Relaxed structures from a DFT study of these cases:
- Al on Si's site with added H near the interface of nitrided SiO2 on the polar faces of 4H-SiC
- Al on Si's site near the interface of nitrided SiO2 on the polar faces of 4H-SiC

They can include metastable forms and reference structures, such as a clean host or a free molecule. Learned potentials proposed many of the starting structures, and made any amorphous part.

A periodic cell (AlC83H4N13O62Si121), relaxed in r2SCAN:
284
Lattice="11.0972 0 0 -0.4268 11.089 0 -0.4669 -0.38 26.8402" pbc="T T T"
C 7.982 0.708 0.535
C 2.02 2.064 0.71
C 6.336 6.524 0.749
C 3.281 7.295 0.688
C 0.204 7.956 0.68
C 10.124 2.946 0.789
N 4.999 1.384 0.914
C 1.21 5.064 0.857
N 8.37 8.793 0.879
N 5.4 9.573 0.859
N 2.444 10.257 0.935
N 10.539 10.978 0.891
N 7.089 3.615 0.96
N 4.187 4.291 0.965
N 9.245 5.832 0.997
Si 7.099 10.014 1.246
Si 9.724 1.142 1.302
Si 6.676 1.909 1.34
Si 5.022 7.86 1.274
Si 1.989 8.558 1.326
Si 10.041 9.296 1.289
Si 1.571 0.33 1.356
Si 3.752 2.595 1.356
Si 0.758 3.339 1.419
Si 8.77 4.143 1.421
Si 5.836 4.784 1.427
Si 2.939 5.521 1.419
Si 8.044 7.084 1.397
Si 4.133 10.765 1.355
Si -0.163 6.257 1.458
C 1.572 0.385 3.244
C 9.678 1.141 3.206
C 6.705 1.863 3.231
C 4.988 7.78 3.191
C 1.987 8.504 3.223
C 10.12 9.246 3.203
C 7.123 10.036 3.176
C 4.136 10.741 3.243
C 3.707 2.597 3.252
C 0.739 3.341 3.286
C 8.824 4.096 3.288
C 5.85 4.836 3.292
C 2.877 5.571 3.286
C -0.125 6.295 3.307
C 7.974 7.065 3.27
Si 8.831 10.494 3.837
Si 6.272 0.148 3.869
Si 3.281 0.876 3.886
Si 0.295 1.611 3.879
Si 8.4 2.361 3.878
Si 5.422 3.097 3.888
Si 2.448 3.836 3.904
Si 10.54 4.569 3.911
Si 7.55 5.336 3.912
Si 4.577 6.07 3.898
Si 1.585 6.793 3.899
Si 9.684 7.545 3.896
Si 6.693 8.305 3.853
Si 3.705 9.013 3.857
Si 0.716 9.746 3.868
C 8.829 10.487 5.744
C 6.272 0.146 5.771
C 3.284 0.879 5.782
C 0.294 1.613 5.772
C 8.404 2.361 5.771
C 5.429 3.102 5.774
C 2.442 3.842 5.786
C 10.539 4.579 5.788
C 7.55 5.333 5.793
C 4.574 6.071 5.787
C 1.581 6.796 5.789
C 9.681 7.543 5.78
C 6.688 8.29 5.763
C 3.706 9.011 5.765
C 0.721 9.744 5.769
Si 1.575 0.377 6.401
Si 9.679 1.12 6.379
Si 6.7 1.868 6.406
Si 3.727 2.609 6.394
Si 0.726 3.347 6.391
Si 8.825 4.093 6.396
Si 5.846 4.832 6.412
Si 2.87 5.569 6.408
Si -0.135 6.312 6.4
Si 7.972 7.058 6.409
Si 4.988 7.792 6.412
Si 2.002 8.517 6.41
Si 10.109 9.262 6.397
Si 7.123 10.006 6.399
Si 4.139 10.736 6.402
C 1.578 0.375 8.297
C 9.673 1.118 8.255
C 6.696 1.872 8.298
C 3.738 2.615 8.266
C 0.723 3.355 8.266
C 8.819 4.098 8.269
C 5.842 4.831 8.302
C 2.872 5.568 8.29
C -0.141 6.32 8.278
C 7.973 7.053 8.303
C 4.986 7.787 8.307
C 2.001 8.512 8.306
C 10.108 9.261 8.287
C 7.122 10.002 8.296
C 4.142 10.735 8.298
Si -0.157 -0.105 8.913
Si 7.974 0.64 8.929
Si 4.988 1.375 8.934
Si 2.037 2.124 8.858
Si 10.086 2.848 8.855
Si 7.123 3.601 8.928
Si 4.141 4.334 8.944
Si 1.154 5.108 8.884
Si 9.259 5.815 8.923
Si 6.266 6.555 8.939
Si 0.285 8.033 8.941
Si 8.405 8.777 8.937
Si 5.418 9.504 8.948
Si 2.447 10.223 8.941
Si 3.283 7.283 8.955
C 2.066 2.194 10.696
C 10.08 2.848 10.706
C 1.151 5.132 10.749
C 10.875 -0.116 10.799
C 7.962 0.649 10.829
C 4.976 1.374 10.837
C 7.129 3.606 10.825
C 9.263 5.812 10.827
C 6.269 6.553 10.837
C 8.404 8.774 10.835
C 2.488 10.171 10.844
C 4.153 4.34 10.858
C 3.276 7.266 10.865
C 0.275 8.034 10.853
C 5.422 9.493 10.855
Si 0.725 3.361 11.143
Al 1.576 0.414 11.172
Si 9.687 1.154 11.421
Si 6.683 1.883 11.44
Si 8.857 4.073 11.427
Si 7.979 7.052 11.436
Si 3.696 2.618 11.463
Si 5.86 4.834 11.473
Si 2.841 5.544 11.484
Si -0.13 6.297 11.477
Si 4.981 7.76 11.493
Si 1.985 8.495 11.487
Si 10.105 9.285 11.47
Si 7.121 10.007 11.456
Si 4.141 10.729 11.473
C 0.731 3.325 12.871
C 9.719 1.18 13.324
C 6.677 1.893 13.316
C 8.893 4.061 13.348
C 7.988 7.062 13.306
C 3.675 2.614 13.395
C 5.895 4.84 13.387
C 2.819 5.507 13.425
C -0.138 6.264 13.433
C 4.962 7.732 13.42
C 1.959 8.489 13.385
C 10.113 9.313 13.395
C 7.114 10.018 13.351
C 4.125 10.722 13.384
Si 0.309 1.889 13.939
Si 8.404 2.369 13.922
Si 2.198 3.749 13.897
Si -0.387 4.406 13.887
Si 7.649 5.334 13.923
Si 8.814 10.561 13.946
Si 6.266 0.169 13.964
Si 5.425 3.141 13.997
Si 9.664 7.58 13.965
Si 6.694 8.271 13.977
Si 3.674 8.983 13.951
C 1.554 0.449 14.109
Si 3.375 0.913 14.107
Si 4.546 5.97 14.054
Si 1.557 6.72 14.088
Si 0.697 9.688 14.147
H 1.515 0.491 15.218
C 0.689 3.363 15.195
O 7.925 5.436 15.543
H 6.707 8.264 15.459
O 8.43 2.202 15.565
O 3.469 8.912 15.576
O 8.613 10.745 15.59
N 6.366 0.42 15.71
O 3.749 1.004 15.714
O 4.55 5.689 15.698
N 9.495 7.743 15.683
N 5.437 3.134 15.761
N 1.625 6.731 15.877
N 0.727 9.328 15.882
Si 7.986 0.762 16.202
Si 5.169 1.504 16.34
H 0.658 3.351 16.284
Si 2.137 8.36 16.327
Si 8.971 6.287 16.438
Si 5.019 4.511 16.736
O 10.333 5.401 16.715
Si 10.46 8.708 16.747
Si 0.597 6.195 17.194
O 6.111 5.183 17.738
O 7.976 0.88 17.783
O 3.913 3.925 17.816
O 8.228 6.751 17.766
O 0.01 7.613 17.766
O 2.615 8.322 17.848
O 9.744 9.637 17.863
O 5.027 1.571 17.958
Si 6.875 6.355 18.541
O 1.153 5.6 18.622
O 5.969 7.691 18.686
O 0.306 0.613 18.798
Si 4.027 2.598 18.756
O 2.566 1.929 18.919
Si 10.018 10.453 19.227
Si 7.643 0.397 19.282
O 6.051 10.349 19.318
O 2.079 10.37 19.337
Si 2.487 8.806 19.369
Si 1.751 0.7 19.536
Si 5.554 8.848 19.742
O 9.026 -0.22 19.811
O 7.427 5.822 19.955
Si 0.683 6.344 20.031
O 3.966 8.775 20.009
O 7.408 1.742 20.141
O 10.14 6.21 20.126
O 1.448 7.798 20.111
O 4.6 2.849 20.236
O -0.366 9.794 20.564
Si 8.801 5.524 20.762
O 8.921 3.896 20.867
O 1.448 0.843 21.137
O 6.256 8.454 21.137
Si 7.913 2.714 21.347
O 1.185 5.618 21.397
Si 5.118 2.631 21.749
Si 0.223 10.674 21.819
O 6.543 3.39 21.912
O 5.423 1.081 22.141
O 8.574 6.14 22.229
O 7.607 10.431 22.164
O 8.65 1.844 22.501
Si 6.615 9.211 22.502
O 10.54 0.069 22.754
O 3.981 3.127 22.767
O 1.268 9.908 22.793
Si 8.983 0.337 22.999
Si 1.287 5.776 22.998
O 5.308 9.813 23.23
O 2.34 6.922 23.434
Si 5.279 0.241 23.519
Si 7.725 6.614 23.496
O 7.335 8.169 23.459
O 1.824 4.375 23.571
O 6.39 5.71 23.66
O -0.106 6.133 23.727
O 3.721 0.228 23.869
Si 3.182 3.667 24.052
Si 2.036 10.361 24.155
O 8.64 0.019 24.568
O 4.583 7.324 24.682
O 6.148 0.867 24.756
O 4.197 4.687 24.79
Si 5.292 5.87 24.825
O 8.628 6.536 24.814
Si 2.985 7.525 24.78
O 2.567 9.06 24.927
O 1.501 0.134 25.117
O 2.651 2.532 25.075
Si 10.121 6.056 25.09
O -0.056 2.163 25.199
O 8.266 2.374 25.338
Si 7.605 0.869 25.502
O 9.98 4.472 25.452
Si 1.419 1.654 25.677
Si 9.731 2.915 25.812
O 2.522 6.703 26.111
O -0.29 7.152 26.11
O 6.131 5.879 26.199
H 0.789 4.689 26.607

A periodic cell (AlC83H4N13O62Si121, charge +1, net moment 1 μB), relaxed in r2SCAN:
284
Lattice="11.0972 0 0 -0.4268 11.089 0 -0.4669 -0.38 26.8402" pbc="T T T"
C 7.986 0.704 0.534
C 2.024 2.059 0.71
C 6.34 6.517 0.745
C 3.284 7.288 0.683
C 0.209 7.949 0.675
C 10.128 2.941 0.788
N 5.004 1.378 0.915
C 1.215 5.058 0.856
N 8.375 8.788 0.88
N 5.405 9.569 0.859
N 2.449 10.252 0.937
N 10.543 10.973 0.891
N 7.092 3.61 0.961
N 4.191 4.284 0.967
N 9.248 5.827 0.999
Si 7.104 10.011 1.238
Si 1.575 0.326 1.349
Si 9.728 1.138 1.294
Si 6.68 1.903 1.333
Si 3.755 2.588 1.349
Si 5.027 7.856 1.266
Si 1.993 8.555 1.321
Si 10.046 9.291 1.282
Si 4.138 10.761 1.348
Si 0.762 3.332 1.414
Si 8.775 4.137 1.414
Si 5.84 4.778 1.422
Si 2.944 5.514 1.414
Si 8.049 7.079 1.391
Si -0.159 6.25 1.451
C 1.577 0.379 3.243
C 9.683 1.136 3.205
C 6.71 1.858 3.228
C 4.993 7.774 3.188
C 1.992 8.498 3.222
C 10.126 9.24 3.202
C 7.128 10.03 3.174
C 4.142 10.735 3.242
C 3.712 2.592 3.251
C 0.744 3.335 3.285
C 8.828 4.091 3.286
C 5.854 4.831 3.292
C 2.882 5.565 3.285
C -0.121 6.289 3.304
C 7.978 7.059 3.27
Si 6.698 8.301 3.849
Si 8.835 10.489 3.831
Si 6.277 0.144 3.863
Si 3.284 0.871 3.881
Si 0.299 1.605 3.874
Si 8.404 2.357 3.872
Si 5.428 3.092 3.882
Si 2.453 3.831 3.899
Si 10.543 4.564 3.905
Si 7.555 5.331 3.909
Si 4.581 6.065 3.894
Si 1.589 6.786 3.894
Si 9.688 7.538 3.89
Si 3.71 9.008 3.851
Si 0.72 9.743 3.864
C 8.835 10.481 5.741
C 6.281 0.141 5.767
C 3.289 0.873 5.782
C 0.301 1.607 5.772
C 8.409 2.356 5.768
C 5.437 3.097 5.771
C 2.448 3.836 5.784
C 10.543 4.573 5.785
C 7.555 5.327 5.794
C 4.579 6.065 5.788
C 1.585 6.786 5.786
C 9.686 7.534 5.778
C 6.694 8.284 5.763
C 3.712 9.004 5.763
C 0.727 9.738 5.769
Si 1.582 0.371 6.401
Si 9.684 1.115 6.372
Si 6.708 1.862 6.403
Si 3.738 2.604 6.386
Si 0.731 3.342 6.384
Si 8.832 4.086 6.395
Si 5.853 4.825 6.412
Si 2.876 5.561 6.408
Si -0.129 6.302 6.399
Si 7.978 7.05 6.408
Si 4.995 7.784 6.412
Si 2.009 8.505 6.402
Si 10.114 9.251 6.39
Si 7.13 9.999 6.397
Si 4.15 10.729 6.393
C 9.671 1.119 8.247
C 1.583 0.371 8.314
C 6.701 1.869 8.299
C 3.75 2.615 8.257
C 0.722 3.357 8.258
C 8.824 4.095 8.273
C 5.848 4.827 8.305
C 2.875 5.561 8.294
C -0.138 6.314 8.282
C 7.977 7.048 8.306
C 4.99 7.782 8.31
C 2.004 8.497 8.297
C 10.109 9.249 8.278
C 7.129 9.999 8.298
C 4.157 10.731 8.287
Si 2.05 2.146 8.842
Si 10.92 -0.121 8.896
Si 7.979 0.635 8.935
Si 4.997 1.369 8.934
Si 10.093 2.842 8.86
Si 7.131 3.596 8.935
Si 1.16 5.101 8.895
Si 9.265 5.808 8.932
Si 6.273 6.548 8.947
Si 0.291 8.024 8.945
Si 8.41 8.768 8.943
Si 2.477 10.193 8.921
Si 4.152 4.33 8.951
Si 3.29 7.273 8.962
Si 5.429 9.496 8.953
C 2.077 2.216 10.673
C 10.084 2.846 10.713
C 10.861 -0.124 10.773
C 7.969 0.648 10.835
C 4.98 1.372 10.835
C 7.133 3.605 10.83
C 1.15 5.125 10.763
C 9.265 5.81 10.835
C 6.271 6.552 10.843
C 8.409 8.772 10.841
C 2.51 10.149 10.808
Al 1.586 0.406 10.941
C 4.157 4.339 10.864
C 3.277 7.263 10.873
C 0.277 8.031 10.856
C 5.426 9.491 10.858
Si 0.724 3.353 11.171
Si 9.697 1.156 11.44
Si 8.859 4.074 11.444
Si 6.684 1.885 11.453
Si 3.695 2.617 11.477
Si 5.861 4.835 11.489
Si 2.839 5.542 11.502
Si -0.131 6.296 11.496
Si 7.98 7.054 11.451
Si 4.98 7.76 11.508
Si 1.98 8.501 11.502
Si 10.109 9.29 11.486
Si 7.123 10.009 11.47
Si 4.138 10.731 11.482
H 1.525 0.352 12.805
C 0.734 3.302 12.902
C 9.727 1.178 13.344
C 6.678 1.892 13.321
C 7.993 7.064 13.316
C 3.674 2.608 13.403
C 8.896 4.058 13.36
C 5.898 4.839 13.399
C 2.819 5.508 13.437
C -0.134 6.263 13.445
C 4.962 7.732 13.43
C 1.956 8.5 13.399
C 10.121 9.321 13.411
C 7.112 10.018 13.358
C 4.122 10.723 13.388
C 1.566 0.43 13.905
Si 8.403 2.366 13.937
Si 2.201 3.748 13.918
Si -0.381 4.403 13.908
Si 7.654 5.336 13.939
Si 6.259 0.169 13.974
Si 0.316 1.882 14.016
Si 5.422 3.138 14.013
Si 9.669 7.587 13.982
Si 6.694 8.271 13.991
Si 3.673 8.986 13.964
Si 8.81 10.561 13.965
Si 3.362 0.906 14.13
Si 4.547 5.97 14.071
Si 1.558 6.731 14.107
Si 0.7 9.706 14.203
C 0.701 3.368 15.233
H 6.707 8.266 15.472
O 8.415 2.199 15.576
O 7.935 5.444 15.553
O 3.471 8.924 15.587
O 8.591 10.745 15.602
N 6.342 0.421 15.715
O 3.708 0.994 15.73
O 4.547 5.686 15.708
N 9.501 7.757 15.695
N 5.416 3.126 15.77
N 1.624 6.754 15.886
N 0.734 9.362 15.917
Si 7.964 0.761 16.22
H 0.677 3.374 16.321
Si 5.136 1.496 16.353
Si 2.143 8.379 16.353
Si 8.976 6.299 16.454
O 10.34 5.415 16.718
Si 5.015 4.509 16.754
Si 10.459 8.727 16.77
Si 0.601 6.209 17.209
O 6.117 5.183 17.738
O 7.952 0.877 17.796
O 3.91 3.927 17.83
O 8.223 6.764 17.774
O 0.014 7.627 17.778
O 2.627 8.324 17.867
O 9.73 9.647 17.878
O 5.005 1.564 17.967
O 1.16 5.607 18.628
Si 6.873 6.355 18.552
O 5.961 7.686 18.7
O 0.303 0.616 18.813
Si 4.018 2.6 18.775
O 2.557 1.938 18.942
Si 10.014 10.461 19.244
Si 7.634 0.398 19.302
O 6.047 10.345 19.338
O 2.079 10.372 19.347
Si 2.489 8.81 19.391
Si 1.748 0.701 19.552
O 9.022 -0.207 19.825
Si 5.553 8.842 19.762
O 7.433 5.813 19.958
Si 0.688 6.343 20.044
O 3.965 8.775 20.034
O 10.146 6.204 20.131
O 1.447 7.798 20.123
O 7.401 1.747 20.154
O 4.608 2.854 20.245
O -0.371 9.791 20.574
Si 8.806 5.522 20.77
O 8.925 3.895 20.885
O 1.449 0.837 21.153
O 6.261 8.443 21.151
Si 7.915 2.715 21.361
O 1.196 5.609 21.402
Si 5.122 2.631 21.758
Si 0.224 10.666 21.83
O 6.546 3.389 21.93
O 5.422 1.079 22.146
O 8.577 6.152 22.231
O 7.607 10.425 22.173
O 8.652 1.838 22.511
Si 6.615 9.207 22.514
O 10.543 0.061 22.769
O 3.981 3.126 22.773
O 1.269 9.896 22.802
Si 8.986 0.331 23.004
Si 1.295 5.771 23.002
O 5.305 9.81 23.237
O 2.352 6.915 23.436
Si 5.276 0.238 23.522
Si 7.727 6.616 23.5
O 7.333 8.17 23.48
O 1.824 4.372 23.587
O 6.394 5.709 23.661
O -0.099 6.135 23.726
O 3.72 0.223 23.878
Si 3.185 3.663 24.058
Si 2.038 10.352 24.16
O 8.643 0.015 24.575
O 4.588 7.319 24.705
O 6.146 0.865 24.762
O 4.201 4.682 24.801
Si 5.298 5.863 24.826
O 8.631 6.53 24.82
Si 2.99 7.521 24.782
O 2.569 9.053 24.938
O 1.503 0.125 25.127
O 2.657 2.527 25.084
Si 10.126 6.052 25.084
O -0.053 2.157 25.2
O 8.266 2.374 25.343
Si 7.605 0.868 25.496
O 9.989 4.47 25.457
Si 1.422 1.648 25.672
Si 9.735 2.912 25.805
O 2.519 6.696 26.113
O -0.284 7.148 26.11
O 6.142 5.868 26.201
H 0.794 4.681 26.605

A periodic cell (AlC83H4N13O62Si121, charge +2), relaxed in r2SCAN:
284
Lattice="11.0972 0 0 -0.4268 11.089 0 -0.4669 -0.38 26.8402" pbc="T T T"
C 7.986 0.705 0.53
C 2.022 2.059 0.707
C 6.335 6.516 0.738
C 3.279 7.28 0.667
C 0.212 7.944 0.663
C 10.127 2.942 0.783
N 5.003 1.379 0.913
C 1.213 5.055 0.852
N 8.377 8.789 0.879
N 5.405 9.572 0.857
N 2.45 10.255 0.935
N 10.542 10.973 0.889
N 7.091 3.61 0.959
N 4.189 4.282 0.966
N 9.246 5.827 0.998
Si 7.105 10.016 1.229
Si 1.574 0.33 1.342
Si 9.725 1.141 1.286
Si 6.681 1.903 1.326
Si 3.753 2.586 1.342
Si 5.027 7.864 1.261
Si 1.994 8.565 1.317
Si 10.047 9.296 1.275
Si 4.139 10.765 1.343
Si 0.76 3.329 1.408
Si 8.773 4.135 1.408
Si 5.837 4.775 1.417
Si 2.941 5.508 1.41
Si -0.159 6.245 1.445
Si 8.05 7.081 1.387
C 1.578 0.378 3.239
C 9.684 1.135 3.199
C 6.71 1.858 3.224
C 3.712 2.591 3.248
C 4.99 7.773 3.181
C 1.994 8.495 3.215
C 10.128 9.237 3.197
C 7.128 10.029 3.169
C 4.142 10.736 3.239
C 0.743 3.334 3.281
C 8.828 4.09 3.282
C 5.853 4.83 3.289
C 2.88 5.564 3.282
C -0.122 6.288 3.3
C 7.975 7.058 3.267
Si 6.697 8.303 3.846
Si 8.833 10.492 3.826
Si 6.277 0.146 3.86
Si 3.284 0.872 3.878
Si 0.298 1.606 3.869
Si 8.403 2.358 3.868
Si 5.426 3.092 3.878
Si 2.451 3.83 3.895
Si 10.542 4.562 3.901
Si 7.553 5.33 3.905
Si 4.58 6.064 3.891
Si 1.587 6.784 3.89
Si 9.688 7.538 3.887
Si 3.71 9.012 3.85
Si 0.719 9.747 3.86
C 8.835 10.479 5.736
C 6.281 0.14 5.765
C 3.29 0.872 5.78
C 0.301 1.605 5.769
C 8.409 2.355 5.763
C 5.438 3.096 5.768
C 2.448 3.834 5.782
C 10.543 4.572 5.782
C 7.555 5.326 5.79
C 4.579 6.064 5.785
C 1.585 6.785 5.783
C 9.685 7.532 5.775
C 6.692 8.283 5.761
C 3.712 9.003 5.76
C 0.728 9.735 5.766
Si 1.584 0.37 6.399
Si 9.685 1.112 6.369
Si 6.709 1.86 6.401
Si 3.739 2.603 6.385
Si 0.733 3.34 6.381
Si 8.833 4.083 6.393
Si 5.854 4.823 6.41
Si 2.877 5.559 6.406
Si -0.128 6.299 6.397
Si 7.978 7.046 6.406
Si 4.996 7.781 6.411
Si 2.009 8.502 6.402
Si 10.114 9.248 6.388
Si 7.131 9.996 6.395
Si 4.152 10.728 6.392
C 9.671 1.118 8.244
C 1.582 0.37 8.31
C 6.701 1.869 8.296
C 3.75 2.615 8.255
C 0.721 3.356 8.256
C 8.823 4.094 8.27
C 5.848 4.827 8.303
C 2.875 5.56 8.292
C -0.139 6.313 8.28
C 7.976 7.047 8.303
C 4.989 7.781 8.309
C 2.004 8.496 8.296
C 10.109 9.248 8.275
C 7.129 9.998 8.296
C 4.156 10.73 8.286
Si 2.052 2.144 8.842
Si 10.921 -0.122 8.897
Si 7.98 0.633 8.936
Si 4.998 1.368 8.935
Si 10.094 2.84 8.859
Si 7.132 3.595 8.935
Si 1.161 5.099 8.895
Si 9.266 5.806 8.933
Si 6.274 6.546 8.947
Si 0.291 8.022 8.946
Si 8.411 8.765 8.944
Si 2.477 10.192 8.922
Si 4.153 4.329 8.951
Si 3.29 7.271 8.964
Si 5.43 9.493 8.954
C 2.077 2.216 10.672
C 10.081 2.846 10.711
C 10.86 -0.124 10.772
C 7.969 0.648 10.834
C 4.979 1.373 10.834
C 7.132 3.606 10.829
C 1.149 5.125 10.761
C 9.264 5.81 10.833
C 6.27 6.553 10.842
C 8.407 8.773 10.84
C 2.51 10.149 10.808
C 4.157 4.339 10.863
C 3.276 7.263 10.872
C 0.275 8.031 10.855
C 5.425 9.491 10.857
Al 1.583 0.408 10.953
Si 0.72 3.354 11.174
Si 9.694 1.158 11.444
Si 8.857 4.076 11.448
Si 6.682 1.887 11.457
Si 3.692 2.619 11.482
Si 5.859 4.837 11.494
Si 2.835 5.543 11.507
Si -0.134 6.297 11.502
Si 7.978 7.056 11.455
Si 4.977 7.761 11.514
Si 1.977 8.502 11.507
Si 10.106 9.292 11.491
Si 7.12 10.011 11.475
Si 4.135 10.734 11.487
H 1.525 0.347 12.807
C 0.733 3.301 12.903
C 9.726 1.178 13.344
C 6.677 1.893 13.322
C 7.992 7.064 13.316
C 3.674 2.608 13.403
C 8.897 4.057 13.361
C 5.899 4.839 13.399
C 2.818 5.506 13.438
C -0.134 6.262 13.445
C 4.962 7.731 13.431
C 1.955 8.499 13.399
C 10.121 9.322 13.411
C 7.112 10.017 13.359
C 4.122 10.723 13.389
C 1.565 0.43 13.907
Si 8.401 2.367 13.943
Si 2.197 3.748 13.924
Si -0.382 4.403 13.915
Si 7.653 5.337 13.944
Si 6.258 0.171 13.982
Si 0.314 1.882 14.02
Si 5.421 3.14 14.021
Si 9.667 7.589 13.989
Si 6.693 8.272 13.997
Si 3.671 8.987 13.97
Si 8.808 10.562 13.971
Si 3.361 0.907 14.136
Si 4.545 5.97 14.078
Si 1.556 6.732 14.114
Si 0.698 9.705 14.211
C 0.701 3.367 15.236
H 6.704 8.267 15.476
O 8.416 2.199 15.578
O 7.936 5.445 15.554
O 3.469 8.925 15.588
O 8.59 10.747 15.603
N 6.343 0.424 15.717
O 3.708 0.996 15.732
O 4.545 5.685 15.709
N 9.498 7.759 15.697
N 5.417 3.128 15.773
N 1.625 6.754 15.887
N 0.733 9.36 15.919
Si 7.965 0.762 16.228
H 0.677 3.373 16.323
Si 5.136 1.498 16.361
Si 2.143 8.379 16.361
Si 8.975 6.299 16.46
O 10.342 5.415 16.71
Si 5.015 4.511 16.763
Si 10.457 8.727 16.776
Si 0.601 6.206 17.213
O 6.119 5.187 17.739
O 7.95 0.879 17.801
O 3.908 3.927 17.831
O 8.224 6.763 17.777
O 0.014 7.625 17.777
O 2.63 8.318 17.871
O 9.728 9.648 17.879
O 5.006 1.567 17.971
O 1.161 5.604 18.627
Si 6.874 6.358 18.559
O 5.963 7.688 18.701
O 0.303 0.615 18.815
Si 4.017 2.602 18.781
O 2.558 1.936 18.944
Si 10.014 10.461 19.248
Si 7.633 0.398 19.31
O 6.046 10.346 19.341
O 2.078 10.369 19.342
Si 2.49 8.809 19.396
Si 1.749 0.699 19.553
O 9.022 -0.208 19.829
Si 5.553 8.844 19.765
O 7.435 5.816 19.964
Si 0.691 6.34 20.045
O 3.966 8.775 20.038
O 10.15 6.203 20.133
O 1.449 7.795 20.125
O 7.402 1.749 20.16
O 4.609 2.861 20.248
O -0.37 9.787 20.575
Si 8.809 5.523 20.773
O 8.927 3.898 20.89
O 1.454 0.831 21.155
O 6.263 8.443 21.153
Si 7.918 2.717 21.365
O 1.202 5.602 21.4
Si 5.125 2.632 21.76
Si 0.225 10.661 21.83
O 6.549 3.388 21.938
O 5.416 1.078 22.146
O 8.584 6.156 22.235
O 7.603 10.431 22.175
O 8.658 1.841 22.515
Si 6.614 9.21 22.514
O 10.546 0.057 22.77
O 3.986 3.13 22.778
O 1.268 9.889 22.805
Si 8.99 0.332 23.001
Si 1.302 5.768 22.997
O 5.302 9.808 23.239
O 2.362 6.912 23.431
Si 5.273 0.237 23.52
Si 7.731 6.625 23.5
O 7.333 8.176 23.485
O 1.827 4.374 23.598
O 6.399 5.713 23.665
O -0.089 6.141 23.724
O 3.718 0.22 23.886
Si 3.189 3.664 24.061
Si 2.035 10.351 24.16
O 8.648 0.02 24.576
O 4.589 7.32 24.724
O 6.144 0.866 24.761
O 4.204 4.684 24.81
Si 5.301 5.863 24.823
O 8.637 6.54 24.823
Si 2.992 7.525 24.773
O 2.56 9.05 24.946
O 1.501 0.123 25.131
O 2.661 2.528 25.09
Si 10.129 6.053 25.073
O -0.052 2.161 25.197
O 8.262 2.381 25.343
Si 7.604 0.872 25.485
O 9.991 4.476 25.459
Si 1.423 1.649 25.665
Si 9.734 2.914 25.796
O 2.517 6.693 26.113
O -0.276 7.155 26.107
O 6.147 5.87 26.204
H 0.793 4.676 26.601
